Relaxed structures: Pca21 PtGeSe(010) on P-4m2 CdZnTe2(001) [zincblende (100)]

1 cell of PtGeSe(010) on 2 of CdZnTe2(001), with [100] along [110]; the film is strained by +4.3% and +3.8% in the plane and −2.2% along its normal. The learned potential PET-MAD placed the film on the substrate, for up to three pairs of terminations. DFT then relaxed up to 6 Å on each side of the interface, with the rest of the substrate held and the rest of the film rigid, and the same atoms of each slab alone.

The interface (8 Cd, 16 Ge, 16 Pt, 16 Se, 16 Te and 8 Zn atoms), relaxed in r2SCAN+rVV10:
80
Lattice="4.4305 4.4305 0 -4.4305 4.4305 0 0 0 60.48" pbc="T T F"
Zn 2.218 2.222 6.794
Te -2.206 4.206 6.796
Te 2.222 4.668 6.799
Cd -4.42 4.427 8.577
Cd 0.008 4.429 8.58
Te 0.008 2.212 10.321
Te -0.007 6.645 10.322
Zn -2.215 2.215 11.772
Zn 2.215 2.215 11.772
Te -2.215 4.431 13.235
Te 2.215 4.431 13.235
Cd 0 0 14.962
Cd 0 4.431 14.962
Te 0 2.215 16.689
Te 0 6.646 16.689
Zn -2.215 2.215 18.152
Zn 2.215 2.215 18.152
Te -2.215 4.431 19.615
Te 2.215 4.431 19.615
Cd 0 0 21.343
Cd 0 4.431 21.343
Te 0 2.215 23.07
Te 0 6.646 23.07
Zn -2.215 2.215 24.533
Zn 2.215 2.215 24.533
Te -2.321 4.414 25.99
Te 2.278 4.448 26.004
Cd -0.039 4.345 27.552
Cd -0.014 8.816 27.906
Te 0.393 2.325 29.432
Te -0.263 6.455 29.427
Zn 2.285 6.472 29.724
Se -2.629 3.79 31.624
Se 2.805 4.822 31.62
Pt -0.407 2.646 32.319
Pt -0.455 7.03 32.279
Ge 0.687 4.847 32.909
Ge -2.644 5.946 32.902
Ge -1.542 2.65 34.505
Ge -0.457 8.149 34.494
Pt -2.7 4.808 35.136
Pt 1.809 4.888 35.14
Se 0.591 2.658 35.843
Se -0.471 6.028 35.846
Se -2.679 3.814 37.541
Se 2.803 4.875 37.541
Pt -0.391 2.675 38.246
Pt -0.488 7.003 38.249
Ge 0.696 4.852 38.912
Ge -2.672 5.922 38.914
Ge -1.515 2.637 40.456
Ge -0.457 8.137 40.455
Pt -2.701 4.786 41.119
Pt 1.825 4.893 41.12
Se 0.592 2.655 41.826
Se -0.465 6.031 41.829
Se -2.679 3.814 43.498
Se 2.803 4.875 43.498
Pt -0.391 2.675 44.203
Pt -0.488 7.003 44.206
Ge 0.696 4.852 44.869
Ge -2.672 5.922 44.87
Ge -1.515 2.637 46.413
Ge -0.457 8.137 46.412
Pt -2.701 4.786 47.076
Pt 1.825 4.893 47.077
Se 0.592 2.655 47.783
Se -0.465 6.031 47.786
Se -2.7 3.816 49.482
Se 2.799 4.889 49.482
Pt -0.426 2.686 50.163
Pt -0.497 7.047 50.164
Ge 0.63 4.884 50.767
Ge -2.696 5.989 50.764
Ge -1.493 2.63 52.451
Ge -0.438 8.114 52.456
Pt -2.646 4.843 52.919
Pt 1.779 4.839 52.922
Se 0.675 2.605 53.708
Se -0.416 5.942 53.712

The strained slab of Pca21 PtGeSe(010) alone (16 Ge, 16 Pt and 16 Se atoms), relaxed in r2SCAN+rVV10:
48
Lattice="4.4305 4.4305 0 -4.4305 4.4305 0 0 0 35.84" pbc="T T F"
Se -2.575 3.638 6.859
Se 2.968 4.751 6.859
Pt -0.395 2.569 7.641
Pt -0.394 7.001 7.642
Ge 0.751 4.787 8.1
Ge -2.611 5.855 8.101
Ge -1.604 2.663 9.767
Ge -0.488 8.21 9.768
Pt -2.709 4.825 10.376
Pt 1.781 4.886 10.376
Se 0.567 2.668 11.075
Se -0.492 6.039 11.076
Se -2.686 3.808 12.797
Se 2.796 4.868 12.797
Pt -0.398 2.669 13.502
Pt -0.495 6.997 13.505
Ge 0.689 4.846 14.168
Ge -2.679 5.915 14.169
Ge -1.522 2.63 15.712
Ge -0.464 8.131 15.711
Pt -2.708 4.779 16.375
Pt 1.818 4.886 16.376
Se 0.585 2.649 17.082
Se -0.473 6.025 17.085
Se -2.686 3.808 18.754
Se 2.796 4.868 18.754
Pt -0.398 2.669 19.459
Pt -0.495 6.997 19.462
Ge 0.689 4.846 20.125
Ge -2.679 5.915 20.126
Ge -1.522 2.63 21.669
Ge -0.464 8.131 21.668
Pt -2.708 4.779 22.332
Pt 1.818 4.886 22.333
Se 0.585 2.649 23.039
Se -0.473 6.025 23.042
Se -2.707 3.81 24.738
Se 2.792 4.883 24.738
Pt -0.433 2.679 25.419
Pt -0.504 7.04 25.42
Ge 0.623 4.878 26.023
Ge -2.703 5.982 26.02
Ge -1.5 2.623 27.707
Ge -0.446 8.107 27.712
Pt -2.653 4.836 28.175
Pt 1.772 4.832 28.178
Se 0.668 2.599 28.964
Se -0.423 5.935 28.968
